Relaxed crystal structures

Ba2Zn5Ge3 (Ibam), relaxed in r2SCAN:
{"group": "Ibam", "cell": {"a": 10.744, "b": 12.753, "c": 6.286}, "sites": [["Ba", "8j", 0.2423, 0.3759, 0], ["Zn", "4a", 0, 0, 0.25], ["Zn", "8g", 0, 0.2372, 0.25], ["Zn", "8j", 0.1196, 0.6275, 0], ["Ge", "4b", 0.5, 0, 0.25], ["Ge", "8j", 0.1346, 0.1236, 0]]}

BaZnIn (C2/m), relaxed in r2SCAN:
{"group": "C2/m", "cell": {"a": 11.663, "b": 5.036, "c": 8.407, "beta": 134.07}, "sites": [["Ba", "4i", 0.0527, 0, 0.3077], ["Zn", "4i", 0.3417, 0, 0.2764], ["In", "4i", 0.3322, 0, 0.9032]]}

Ba2Zn3Si (Cm), relaxed in r2SCAN:
{"group": "Cm", "cell": {"a": 11.649, "b": 4.334, "c": 9.227, "beta": 137.95}, "sites": [["Ba", "2a", 0.25, 0, 0.69], ["Ba", "2a", 0.7988, 0, 0.3715], ["Si", "2a", 0.084, 0, 0.9494], ["Zn", "2a", 0.4011, 0, 0.1884], ["Zn", "2a", 0.6407, 0, 0.8687], ["Zn", "2a", 0.9623, 0, 0.1008]]}

Ba3RhZn2 (Pnma), relaxed in r2SCAN:
{"group": "Pnma", "cell": {"a": 13.503, "b": 4.478, "c": 13.613}, "sites": [["Ba", "4c", 0.0679, 0.25, 0.1293], ["Ba", "4c", 0.2135, 0.25, 0.801], ["Ba", "4c", 0.3895, 0.25, 0.0572], ["Rh", "4c", 0.1314, 0.25, 0.3699], ["Zn", "4c", 0.2832, 0.25, 0.4849], ["Zn", "4c", 0.4515, 0.25, 0.8225]]}

Ba2Zn2As3 (C2/m), relaxed in r2SCAN:
{"group": "C2/m", "cell": {"a": 17.063, "b": 4.392, "c": 12.356, "beta": 126.34}, "sites": [["Ba", "4i", 0.1073, 0, 0.4476], ["Ba", "4i", 0.2333, 0, 0.8365], ["Zn", "4i", 0.0835, 0, 0.1399], ["Zn", "4i", 0.4635, 0, 0.1853], ["As", "4i", 0.1017, 0, 0.9491], ["As", "4i", 0.3591, 0, 0.7219], ["As", "4i", 0.4311, 0, 0.3778]]}

Ba2Zn2Ge3 (C2/m), relaxed in r2SCAN:
{"group": "C2/m", "cell": {"a": 17.439, "b": 4.304, "c": 12.991, "beta": 129.32}, "sites": [["Ba", "4i", 0.1174, 0, 0.4537], ["Ba", "4i", 0.2413, 0, 0.8416], ["Zn", "4i", 0.0856, 0, 0.123], ["Zn", "4i", 0.4461, 0, 0.2067], ["Ge", "4i", 0.0793, 0, 0.9164], ["Ge", "4i", 0.3901, 0, 0.755], ["Ge", "4i", 0.4291, 0, 0.385]]}

Ba4Zn3Ga (Pmm2), relaxed in r2SCAN:
{"group": "Pmm2", "cell": {"a": 4.619, "b": 5.387, "c": 11.116}, "sites": [["Ba", "1a", 0, 0, 0], ["Ba", "1b", 0, 0.5, 0.4972], ["Ba", "1c", 0.5, 0, 0.3014], ["Ba", "1d", 0.5, 0.5, 0.8001], ["Zn", "1a", 0, 0, 0.6888], ["Zn", "1b", 0, 0.5, 0.1896], ["Zn", "1c", 0.5, 0, 0.6094], ["Ga", "1d", 0.5, 0.5, 0.1086]]}

Ba3RhZn2 (Cmcm), relaxed in r2SCAN:
{"group": "Cmcm", "cell": {"a": 4.619, "b": 12.821, "c": 13.725}, "sites": [["Ba", "4c", 0, 0.8742, 0.25], ["Ba", "8f", 0, 0.1415, 0.0994], ["Rh", "4c", 0, 0.5373, 0.25], ["Zn", "8f", 0, 0.4484, 0.0838]]}

BaZnIn (Pnma), relaxed in r2SCAN:
{"group": "Pnma", "cell": {"a": 8.514, "b": 5.103, "c": 8.007}, "sites": [["Ba", "4c", 0.0135, 0.25, 0.6871], ["Zn", "4c", 0.3296, 0.25, 0.4132], ["In", "4c", 0.1764, 0.25, 0.0954]]}
